Relaxed structures from a DFT study of these cases:
- an O vacancy with added H near the interface of orthorhombic Hf0.5Zr0.5O2(100) on amorphous SiO2
- an O vacancy near the interface of orthorhombic Hf0.5Zr0.5O2(100) on amorphous SiO2

They can include metastable forms and reference structures, such as a clean host or a free molecule. Learned potentials proposed many of the starting structures, and made any amorphous part.

A periodic cell (HHf25O174Si37Zr25, charge -1), relaxed in r2SCAN:
262
Lattice="11.3069 0 0 0.0483 11.343 0 0 0 25.8547" pbc="T T T"
O 9.697 7.995 0.011
O 11.196 10.27 0.041
O 2.888 6.009 0.142
O 6.747 1.071 0.158
O 4.946 7.66 0.226
O 9.323 1.883 0.276
O 0.362 6.791 0.316
O 7.271 8.849 0.251
O 4.902 4.13 0.379
O 2.454 10.928 0.362
Zr 2.423 1.848 0.957
Zr 9.126 4.13 0.957
Hf 1.117 4.988 0.973
Hf 3.566 9.326 1.086
Zr 11.304 8.609 1.203
Zr 4.653 5.845 1.293
Zr 6.846 10.701 1.288
Hf 10.474 0.618 1.447
Hf 5.92 2.788 1.351
Hf 8.235 7.409 1.407
O 8.814 10.745 1.737
O 4.263 1.606 1.761
O 10.931 3.697 1.823
O 6.598 6.223 1.86
O 1.872 8.457 1.895
O 7.692 3.33 2.42
O 2.035 3.415 2.43
O 5.32 10.085 2.396
O 0.954 1.091 2.454
O 3.18 5.587 2.622
O 8.894 5.621 2.582
O 9.915 7.936 2.567
O 6.487 1.027 2.745
O 4.173 7.914 2.665
O 11.054 10.237 2.702
O 0.701 6.144 2.938
O 5.297 4.067 2.973
O 7.49 8.702 2.961
O 3.02 10.723 2.988
O 9.796 1.633 3.099
Zr 4.594 0.521 3.629
Zr 0.276 2.87 3.632
Zr 2.444 7.337 3.63
Zr 7.062 5.14 3.666
Zr 9.282 9.705 3.739
Hf 7.958 1.835 4.023
Hf 3.455 4.089 4.01
Hf 10.305 6.313 4.027
Hf 5.659 8.604 3.979
Hf 1.28 10.901 3.993
O 3.519 2.028 4.425
O 10.326 4.248 4.492
O 5.812 6.553 4.475
O 8.122 11.122 4.524
O 1.288 8.795 4.559
O 0.521 1.294 5.006
O 7.315 3.578 5.048
O 5.103 10.364 5.018
O 2.811 5.798 5.085
O 9.572 8.119 5.073
O 1.694 3.588 5.228
O 8.473 5.851 5.224
O 6.204 1.323 5.327
O 3.921 8.139 5.278
O 10.755 10.382 5.289
O 2.583 11.167 5.636
O 4.721 4.268 5.703
O 0.141 6.514 5.724
O 6.971 8.817 5.673
O 9.176 2.031 5.753
Zr 2.326 1.842 6.297
Zr 9.142 4.1 6.313
Zr 4.542 6.38 6.305
Zr 0.095 8.642 6.3
Zr 6.867 10.918 6.292
Hf 10.358 0.636 6.621
Hf 8.125 7.437 6.614
Hf 3.68 9.772 6.641
Hf 5.887 2.911 6.665
Hf 1.428 5.199 6.684
H 2.119 7.051 6.848
O 6.413 6.24 7.11
O 4.182 1.778 7.163
O 10.972 3.982 7.153
O 8.663 10.832 7.175
O 1.829 9.125 7.345
O 0.838 1.099 7.534
O 7.667 3.453 7.723
O 9.922 7.943 7.667
O 5.438 10.247 7.666
O 3.306 5.488 7.804
O 4.227 8.012 7.847
O 2.009 3.367 7.946
O 8.771 5.708 7.858
O 10.935 10.252 7.864
O 6.585 1.173 7.972
O 7.513 8.55 8.341
O 9.785 1.757 8.418
O 0.734 6.151 8.426
O 3.152 10.988 8.396
O 5.307 3.879 8.482
Zr 2.433 7.367 8.745
Zr 0.206 2.877 8.942
Zr 6.929 5.234 8.929
Zr 9.203 9.747 8.922
Zr 4.801 0.717 8.975
Hf 1.274 10.689 9.06
Hf 10.186 6.427 9.217
Hf 5.685 8.727 9.311
Hf 7.964 1.967 9.357
Hf 3.447 4.061 9.383
O 5.684 6.633 9.683
O 1.186 8.669 9.69
O 10.289 4.344 9.818
O 0.726 1.169 10.014
O 8.33 11.306 10.003
O 3.599 2.003 10.056
O 5.211 10.52 10.245
O 2.721 5.875 10.285
O 9.598 8.171 10.268
O 7.323 3.726 10.435
O 8.406 5.997 10.421
O 10.753 10.372 10.383
O 6.24 1.49 10.645
O 1.603 3.553 10.623
O 3.958 8.279 10.613
O 7.032 8.972 10.949
O 4.686 4.35 11.071
O 11.266 6.534 11.074
O 2.26 10.776 11.101
O 9.19 2.217 11.154
Zr 2.181 1.5 11.466
Zr 9.066 4.295 11.506
Zr 4.44 6.464 11.469
Zr 0.15 8.666 11.483
Hf 9.986 0.399 11.659
Zr 6.75 10.983 11.698
Hf 1.245 5.278 11.857
Hf 8.238 7.58 11.86
Hf 5.911 3.07 12.105
O 6.386 6.418 12.171
O 1.844 8.225 12.341
Hf 3.354 9.527 12.349
O 10.88 3.997 12.522
O 0.279 1.482 12.558
O 8.476 11.114 12.623
O 3.015 5.81 12.864
O 9.889 8.206 12.92
O 3.439 0.906 12.974
O 8.784 5.823 13.017
O 10.988 10.355 12.977
O 6.063 1.278 13.135
O 5.196 10.376 13.115
O 1.905 3.265 13.266
O 7.447 3.818 13.254
O 4.611 7.752 13.253
Si 0.297 2.856 13.384
O 4.526 3.393 13.582
Si 6.111 7.261 13.598
O 7.298 8.309 13.565
Si 4.786 0.494 13.788
O 0.798 5.85 13.794
Si 10.338 9.309 14.042
Si 7.814 5.164 14.159
O 2.713 9.857 14.237
Si 2.274 6.119 14.346
Si 3.157 3.501 14.385
O 6.495 6.034 14.638
O 11.053 2.651 14.842
O 0.295 8.737 14.862
O 2.887 4.873 15.192
O 2.512 7.426 15.247
Si 1.871 8.921 15.223
O 9.202 9.633 15.153
O 4.763 0.664 15.42
O 2.856 2.341 15.486
O 8.694 4.978 15.505
O 0.365 0.274 15.981
Si 11.078 1.756 16.181
Si 4.099 1.822 16.372
O 5.06 3.14 16.549
O 9.502 7.361 16.462
O 9.523 1.577 16.587
Si 9.205 8.954 16.635
Si 9.41 5.771 16.732
O 1.774 9.534 16.75
O 10.812 5.021 17.055
Si 0.536 10.489 17.165
O 0.557 2.636 17.291
O 7.504 3.056 17.336
O 7.776 9.156 17.429
O 10.435 9.686 17.422
Si 6.043 3.564 17.759
O 3.673 1.391 17.887
Si 8.718 2.154 17.856
Si 11.098 3.808 18.107
O 8.641 5.562 18.126
O 6.1 5.141 18.158
O 0.769 0.019 18.508
O 8.12 0.909 18.678
O 9.755 3.083 18.7
Si 7.074 8.912 18.896
Si 7.339 5.801 19.013
O 5.571 2.73 19.061
O 5.462 9.063 19.188
O 0.678 4.323 19.33
O 7.306 7.375 19.291
Si 4.254 1.84 19.352
O 1.284 6.899 19.685
O 7.793 9.942 19.916
Si 8.449 0.046 19.998
O 0.587 9.38 20.047
Si 0.315 10.954 19.989
O 4.707 0.525 20.151
O 10.066 11.215 20.174
O 3.299 2.659 20.395
O 7.476 5.063 20.437
Si 1.166 5.433 20.368
O 3.097 8.715 20.433
Si 1.557 8.233 20.57
Si 4.704 8.792 20.62
O 2.635 5.099 20.918
O 1.007 0.447 21.135
O 5.083 4.369 21.203
O 7.944 0.884 21.257
Si 3.573 3.909 21.432
O 5.225 7.442 21.352
Si 4.689 0.159 21.734
Si 6.583 4.618 21.707
O 0.186 5.524 21.659
O 5.081 9.934 21.711
O 1.052 7.951 22.087
O 7.215 3.255 22.273
O 3.261 0.404 22.383
Si 7.23 1.659 22.444
Si 1.692 0.66 22.57
O 5.735 1.06 22.572
O 6.504 5.766 22.849
Si 0.454 6.626 22.83
Si 5.478 7.025 22.903
O 3.38 3.679 23.028
O 1.401 2.145 23.144
O 4.091 6.695 23.642
O 10.405 6.776 23.686
O 1.214 10.93 23.673
O 8.1 1.393 23.784
O 1.627 6.221 23.844
O 6.186 8.223 23.754
Si 2.511 2.86 24.137
Si 2.831 6.961 24.665
O 3.312 1.736 24.954
O 2.661 8.487 25.163
Si 7.944 1.907 25.287
Si 10.205 6.45 25.282
Si 5.885 8.688 25.26
Si 1.141 11.105 25.265
O 1.878 3.595 25.488
O 10.701 4.81 25.529
O 7.455 3.412 25.63
O 5.214 10.116 25.631
O 0.595 1.232 25.779
O 8.65 5.908 25.82

A periodic cell (HHf25O174Si37Zr25, net moment 1 μB), relaxed in r2SCAN:
262
Lattice="11.3069 0 0 0.0483 11.343 0 0 0 25.8547" pbc="T T T"
O 9.696 7.993 0.003
O 11.199 10.27 0.03
O 6.743 1.068 0.155
O 2.885 6.008 0.152
O 4.955 7.653 0.224
O 7.274 8.841 0.246
O 9.318 1.884 0.277
O 0.356 6.784 0.305
O 4.884 4.113 0.393
O 2.458 10.92 0.364
Zr 2.434 1.842 0.943
Zr 9.128 4.123 0.937
Hf 1.105 4.979 0.94
Hf 3.568 9.301 1.056
Zr 11.307 8.606 1.186
Zr 4.657 5.838 1.287
Zr 6.848 10.694 1.27
Hf 10.477 0.611 1.431
Hf 5.922 2.779 1.354
Hf 8.241 7.4 1.394
O 8.812 10.739 1.734
O 4.265 1.591 1.768
O 10.934 3.685 1.815
O 6.611 6.192 1.846
O 1.877 8.444 1.873
O 7.705 3.32 2.422
O 2.043 3.411 2.432
O 5.335 10.084 2.403
O 0.954 1.088 2.454
O 8.917 5.609 2.568
O 9.924 7.929 2.556
O 6.496 1.024 2.739
O 3.217 5.586 2.653
O 4.176 7.917 2.659
O 11.053 10.236 2.683
O 0.715 6.131 2.921
O 5.303 4.031 2.993
O 7.499 8.674 2.962
O 3.027 10.72 3.021
O 9.803 1.619 3.1
Zr 4.612 0.508 3.618
Zr 0.281 2.852 3.608
Zr 7.089 5.111 3.64
Zr 2.435 7.332 3.615
Zr 9.288 9.698 3.725
Hf 7.964 1.814 4.015
Hf 3.442 4.078 4.005
Hf 10.322 6.313 4.01
Hf 5.667 8.598 3.96
Hf 1.273 10.885 3.98
O 3.51 1.989 4.445
O 10.348 4.245 4.495
O 5.844 6.531 4.459
O 1.256 8.796 4.492
O 8.101 11.098 4.52
O 0.531 1.286 5.029
O 5.085 10.343 5.038
O 7.315 3.557 5.053
O 2.78 5.818 5.119
O 9.589 8.095 5.059
O 1.699 3.565 5.222
O 8.482 5.836 5.202
O 6.199 1.297 5.332
O 3.966 8.09 5.266
O 10.732 10.388 5.272
O 9.195 2.014 5.738
O 4.701 4.251 5.702
O 0.212 6.521 5.704
O 6.975 8.806 5.676
O 2.5 11.082 5.712
Zr 4.613 6.341 6.245
Zr 2.319 1.812 6.285
Zr 9.159 4.082 6.272
Zr 0.089 8.633 6.274
Zr 6.876 10.897 6.295
Hf 10.389 0.645 6.62
Hf 8.126 7.419 6.608
Hf 3.67 9.691 6.62
Hf 5.861 2.876 6.66
Hf 1.406 5.144 6.662
O 11 3.964 7.136
O 6.452 6.205 7.145
O 1.961 8.565 7.117
O 4.149 1.724 7.173
O 8.703 10.851 7.166
O 0.858 1.13 7.603
O 9.894 7.972 7.643
O 7.651 3.405 7.7
O 3.202 5.671 7.708
O 5.425 10.249 7.686
O 8.88 5.664 7.796
O 11.062 10.225 7.827
O 2.021 3.409 7.946
O 4.33 7.969 7.895
O 6.543 1.165 7.981
O 0.781 6.312 8.312
O 7.514 8.586 8.328
O 9.787 1.777 8.411
O 5.247 3.911 8.438
O 3.087 10.813 8.386
Zr 7.119 5.07 8.905
H 5.106 6.504 8.854
Zr 2.501 7.464 8.886
Zr 9.234 9.756 8.888
Zr 4.763 0.684 8.978
Zr 0.196 2.915 8.961
Hf 10.249 6.456 9.19
Hf 1.235 10.86 9.15
Hf 5.711 8.823 9.314
Hf 7.949 1.939 9.38
Hf 3.441 4.043 9.382
O 5.664 6.556 9.644
O 1.221 8.801 9.647
O 10.465 4.447 9.837
O 3.535 1.975 10.004
O 8.303 11.288 9.976
O 0.639 1.242 10.121
O 9.623 8.195 10.242
O 2.711 5.855 10.261
O 5.129 10.507 10.297
O 8.397 6.038 10.357
O 10.731 10.414 10.361
O 7.14 3.701 10.522
O 3.934 8.216 10.549
O 6.193 1.441 10.658
O 1.639 3.549 10.661
O 7.027 8.991 10.922
O 0.037 6.627 11.017
O 9.186 2.227 11.1
O 4.594 4.329 11.113
O 2.246 10.856 11.137
Zr 8.994 4.279 11.434
Zr 2.174 1.583 11.545
Zr 4.362 6.413 11.536
Zr 0.164 8.718 11.463
Hf 10.009 0.44 11.663
Zr 6.753 10.989 11.725
Hf 8.259 7.591 11.823
Hf 1.168 5.27 11.857
O 6.339 6.48 12.088
Hf 5.879 3.067 12.156
O 1.867 8.261 12.292
Hf 3.368 9.56 12.329
O 10.84 4.008 12.509
O 0.255 1.503 12.623
O 8.482 11.169 12.614
O 2.938 5.816 12.878
O 9.9 8.225 12.887
O 3.48 0.986 12.981
O 8.733 5.864 12.956
O 10.986 10.368 12.952
O 5.188 10.403 13.133
O 6.091 1.289 13.183
O 4.584 7.777 13.231
O 1.862 3.281 13.303
O 7.42 3.842 13.262
Si 0.242 2.896 13.424
Si 6.104 7.311 13.541
O 7.284 8.363 13.494
O 4.494 3.448 13.63
Si 4.799 0.52 13.82
O 0.726 5.881 13.786
Si 10.332 9.323 14.024
Si 7.806 5.2 14.129
O 2.707 9.891 14.192
Si 3.117 3.524 14.426
Si 2.196 6.134 14.363
O 6.483 6.085 14.573
O 0.298 8.761 14.828
O 10.988 2.703 14.877
O 9.197 9.643 15.132
O 2.801 4.894 15.218
O 2.494 7.456 15.214
Si 1.869 8.956 15.192
O 4.747 0.681 15.444
O 2.827 2.349 15.51
O 8.692 5.032 15.467
O 0.354 0.308 15.971
Si 11.043 1.777 16.2
Si 4.079 1.84 16.394
O 9.522 7.388 16.446
O 9.495 1.568 16.616
O 5.025 3.169 16.554
Si 9.211 8.975 16.627
Si 9.405 5.799 16.713
O 1.786 9.572 16.709
O 10.797 5.035 17.043
Si 0.547 10.517 17.148
O 0.528 2.647 17.308
O 7.481 3.089 17.31
O 7.783 9.168 17.423
O 10.447 9.712 17.398
Si 6.023 3.596 17.754
O 3.664 1.4 17.903
Si 8.68 2.184 17.863
Si 11.072 3.831 18.11
O 6.079 5.173 18.149
O 8.617 5.593 18.093
O 0.815 0.012 18.5
O 8.054 0.962 18.698
O 9.719 3.12 18.697
Si 7.077 8.928 18.893
Si 7.327 5.823 18.999
O 5.561 2.759 19.058
O 5.464 9.079 19.183
O 0.661 4.347 19.325
O 7.306 7.393 19.298
Si 4.258 1.854 19.361
O 1.287 6.918 19.682
O 7.801 9.961 19.905
Si 8.442 0.071 19.984
Si 0.315 10.966 19.971
O 0.555 9.388 20.067
O 10.068 11.27 20.087
O 4.731 0.543 20.153
O 3.296 2.662 20.405
O 7.472 5.064 20.412
Si 1.165 5.449 20.36
O 3.089 8.751 20.416
Si 1.554 8.252 20.568
Si 4.697 8.807 20.61
O 2.632 5.106 20.911
O 0.992 0.451 21.135
O 5.081 4.378 21.204
O 7.971 0.872 21.279
O 5.198 7.449 21.344
Si 3.57 3.919 21.429
Si 4.698 0.167 21.732
Si 6.588 4.621 21.688
O 0.186 5.537 21.653
O 5.082 9.94 21.709
O 1.078 7.955 22.094
O 7.22 3.258 22.257
O 3.264 0.416 22.371
Si 7.237 1.664 22.439
Si 1.695 0.659 22.558
O 5.744 1.063 22.577
O 6.516 5.775 22.827
Si 0.463 6.631 22.823
Si 5.477 7.022 22.886
O 3.378 3.687 23.027
O 1.401 2.14 23.146
O 4.103 6.674 23.648
O 10.411 6.782 23.677
O 6.183 8.22 23.743
O 1.229 10.925 23.667
O 8.104 1.406 23.785
O 1.626 6.211 23.848
Si 2.515 2.857 24.125
Si 2.837 6.945 24.657
O 3.319 1.736 24.952
O 2.674 8.476 25.152
Si 5.891 8.679 25.247
Si 7.939 1.907 25.284
Si 10.202 6.45 25.265
Si 1.148 11.101 25.256
O 1.88 3.588 25.482
O 10.698 4.802 25.514
O 7.447 3.41 25.638
O 5.22 10.106 25.628
O 0.602 1.227 25.779
O 8.652 5.903 25.806

A periodic cell (HHf25O174Si37Zr25, charge +1), relaxed in HSE06:
262
Lattice="11.3069 0 0 0.0483 11.343 0 0 0 25.8547" pbc="T T T"
O 9.698 7.985 0.021
O 11.212 10.256 0.059
O 6.756 1.067 0.18
O 2.89 6.001 0.16
O 4.967 7.652 0.237
O 9.323 1.889 0.284
O 0.352 6.78 0.321
O 7.278 8.848 0.26
O 4.908 4.133 0.413
O 2.464 10.922 0.375
Zr 2.43 1.831 0.945
Zr 9.129 4.124 0.946
Hf 1.103 4.97 0.934
Hf 3.569 9.287 1.04
Zr 11.303 8.592 1.201
Zr 4.659 5.842 1.291
Zr 6.844 10.692 1.278
Hf 10.473 0.603 1.434
Hf 5.928 2.783 1.364
Hf 8.238 7.399 1.402
O 4.254 1.619 1.79
O 10.924 3.716 1.844
O 8.801 10.749 1.759
O 6.6 6.207 1.877
O 1.869 8.466 1.891
O 7.703 3.334 2.435
O 2.031 3.41 2.442
O 5.335 10.101 2.413
O 0.941 1.096 2.461
O 8.903 5.616 2.589
O 9.915 7.937 2.567
O 3.224 5.596 2.662
O 4.166 7.931 2.664
O 11.042 10.234 2.696
O 6.49 1.031 2.752
O 0.721 6.166 2.94
O 5.309 4.047 3.007
O 7.499 8.695 2.969
O 3.027 10.756 3.044
O 9.807 1.634 3.106
Zr 4.602 0.517 3.61
Zr 0.275 2.849 3.603
Zr 7.078 5.118 3.642
Zr 2.426 7.336 3.602
Zr 9.278 9.703 3.72
Hf 7.965 1.819 4.016
Hf 3.44 4.079 4.003
Hf 10.32 6.316 4.013
Hf 5.66 8.61 3.957
Hf 1.268 10.888 3.982
O 3.526 1.998 4.473
O 10.366 4.256 4.517
O 5.854 6.548 4.482
O 1.272 8.803 4.515
O 8.121 11.112 4.54
O 0.536 1.291 5.031
O 5.086 10.359 5.04
O 7.324 3.568 5.06
O 2.779 5.826 5.121
O 9.592 8.106 5.063
O 1.701 3.564 5.231
O 8.486 5.84 5.216
O 3.972 8.096 5.273
O 10.733 10.386 5.275
O 6.219 1.305 5.351
O 9.204 2.039 5.748
O 4.709 4.274 5.702
O 0.206 6.54 5.721
O 6.984 8.837 5.673
O 2.496 11.099 5.725
Zr 4.598 6.345 6.226
Zr 2.319 1.814 6.277
Zr 9.16 4.088 6.259
Zr 0.092 8.639 6.264
Zr 6.88 10.901 6.282
Hf 10.389 0.644 6.608
Hf 8.13 7.443 6.588
Hf 3.666 9.699 6.613
Hf 5.872 2.891 6.653
Hf 1.398 5.148 6.657
O 6.436 6.239 7.146
O 1.953 8.579 7.139
O 4.146 1.775 7.192
O 10.98 3.995 7.167
O 8.692 10.871 7.189
O 0.845 1.154 7.597
O 9.897 7.977 7.644
O 7.662 3.448 7.71
O 3.192 5.688 7.707
O 5.421 10.273 7.673
O 8.83 5.69 7.808
O 11.055 10.231 7.823
O 2.013 3.421 7.945
O 4.321 7.984 7.904
O 6.532 1.194 7.993
O 0.782 6.297 8.339
O 7.523 8.605 8.326
O 9.797 1.777 8.424
O 5.276 3.978 8.428
O 3.091 10.846 8.382
H 5.082 6.595 8.839
Zr 0.198 2.907 8.946
Zr 7.077 5.137 8.853
Zr 2.492 7.471 8.88
Zr 9.245 9.757 8.878
Zr 4.747 0.706 8.958
Hf 1.234 10.853 9.147
Hf 10.237 6.449 9.177
Hf 5.716 8.861 9.301
Hf 7.963 1.914 9.36
Hf 3.442 4.065 9.363
O 5.66 6.581 9.617
O 1.216 8.794 9.653
O 10.324 4.385 9.821
O 3.559 2.011 10.019
O 8.317 11.293 9.986
O 0.667 1.248 10.101
O 9.621 8.182 10.229
O 2.74 5.869 10.266
O 5.171 10.553 10.267
O 7.336 3.715 10.392
O 8.401 6.001 10.354
O 10.731 10.406 10.361
O 3.954 8.235 10.545
O 1.619 3.577 10.633
O 6.224 1.493 10.653
O 7.029 9.009 10.921
O 11.317 6.577 11.014
O 9.186 2.235 11.143
O 4.672 4.362 11.066
O 2.26 10.869 11.122
Zr 2.179 1.575 11.527
Zr 9.055 4.297 11.482
Zr 4.382 6.441 11.519
Zr 0.142 8.697 11.455
Hf 9.996 0.43 11.674
Zr 6.75 11.014 11.716
Hf 8.243 7.598 11.809
Hf 1.214 5.282 11.869
Hf 5.895 3.073 12.117
O 6.352 6.488 12.072
O 1.851 8.251 12.256
Hf 3.346 9.56 12.342
O 10.861 4.006 12.518
O 0.275 1.501 12.599
O 8.465 11.167 12.612
O 2.982 5.827 12.869
O 8.757 5.841 12.945
O 9.892 8.211 12.87
O 10.97 10.344 12.941
O 3.458 0.965 12.972
O 6.069 1.297 13.149
O 5.184 10.412 13.101
O 7.446 3.849 13.203
O 4.599 7.778 13.213
O 1.882 3.284 13.28
Si 0.27 2.88 13.42
Si 6.11 7.303 13.534
O 7.299 8.339 13.494
O 4.505 3.423 13.567
Si 4.787 0.522 13.802
O 0.778 5.861 13.788
Si 10.329 9.297 14.023
Si 7.809 5.194 14.12
O 2.694 9.865 14.192
Si 3.149 3.51 14.401
Si 2.244 6.125 14.364
O 6.477 6.061 14.543
O 0.302 8.727 14.805
O 11.009 2.674 14.863
O 9.199 9.614 15.128
O 2.868 4.883 15.194
O 2.512 7.447 15.219
Si 1.86 8.936 15.202
O 4.752 0.673 15.421
O 2.851 2.342 15.479
O 8.68 5.026 15.457
O 0.341 0.298 15.988
Si 11.037 1.769 16.204
Si 4.088 1.827 16.383
O 9.506 7.37 16.443
O 5.036 3.15 16.536
O 9.486 1.58 16.6
Si 9.2 8.957 16.629
Si 9.39 5.787 16.717
O 1.765 9.558 16.707
O 10.779 5.021 17.041
Si 0.532 10.504 17.16
O 0.52 2.647 17.302
O 7.472 3.066 17.32
O 7.776 9.156 17.421
O 10.438 9.691 17.39
Si 6.016 3.58 17.751
O 3.66 1.391 17.884
Si 8.678 2.17 17.864
Si 11.06 3.823 18.112
O 6.069 5.156 18.138
O 8.598 5.576 18.088
O 0.842 11.337 18.512
O 8.08 0.94 18.701
O 9.714 3.107 18.694
Si 7.068 8.918 18.892
O 5.537 2.75 19.047
Si 7.308 5.811 18.994
O 5.458 9.069 19.187
O 0.639 4.34 19.329
O 7.291 7.381 19.283
Si 4.238 1.845 19.351
O 1.274 6.896 19.687
O 7.792 9.95 19.901
Si 8.445 0.052 19.995
Si 0.309 10.939 19.986
O 4.702 0.537 20.148
O 0.56 9.365 20.062
O 10.065 11.231 20.119
O 3.28 2.655 20.39
O 7.444 5.057 20.408
Si 1.152 5.433 20.367
O 3.085 8.715 20.412
Si 1.55 8.228 20.568
Si 4.688 8.796 20.611
O 2.619 5.086 20.908
O 0.989 0.417 21.151
O 5.066 4.353 21.226
O 7.976 0.862 21.284
Si 3.553 3.899 21.425
O 5.199 7.451 21.358
Si 4.684 0.164 21.726
Si 6.575 4.609 21.69
O 0.186 5.523 21.669
O 5.053 9.937 21.704
O 1.07 7.941 22.093
O 7.218 3.25 22.254
O 3.261 0.426 22.384
Si 7.234 1.657 22.436
Si 1.688 0.635 22.571
O 5.744 1.051 22.56
O 6.509 5.765 22.826
Si 0.46 6.625 22.829
Si 5.481 7.018 22.892
O 3.339 3.662 23.02
O 1.376 2.106 23.172
O 4.111 6.676 23.664
O 10.413 6.773 23.693
O 1.237 10.901 23.687
O 8.087 1.406 23.794
O 6.191 8.209 23.756
O 1.624 6.221 23.86
Si 2.493 2.838 24.128
Si 2.843 6.937 24.663
O 3.307 1.739 24.973
O 2.685 8.464 25.171
Si 7.942 1.907 25.292
Si 10.203 6.446 25.277
Si 5.902 8.674 25.254
Si 1.153 11.09 25.269
O 1.867 3.572 25.493
O 10.692 4.8 25.532
O 5.231 10.098 25.644
O 7.455 3.406 25.662
O 0.603 1.211 25.796
O 8.658 5.899 25.834
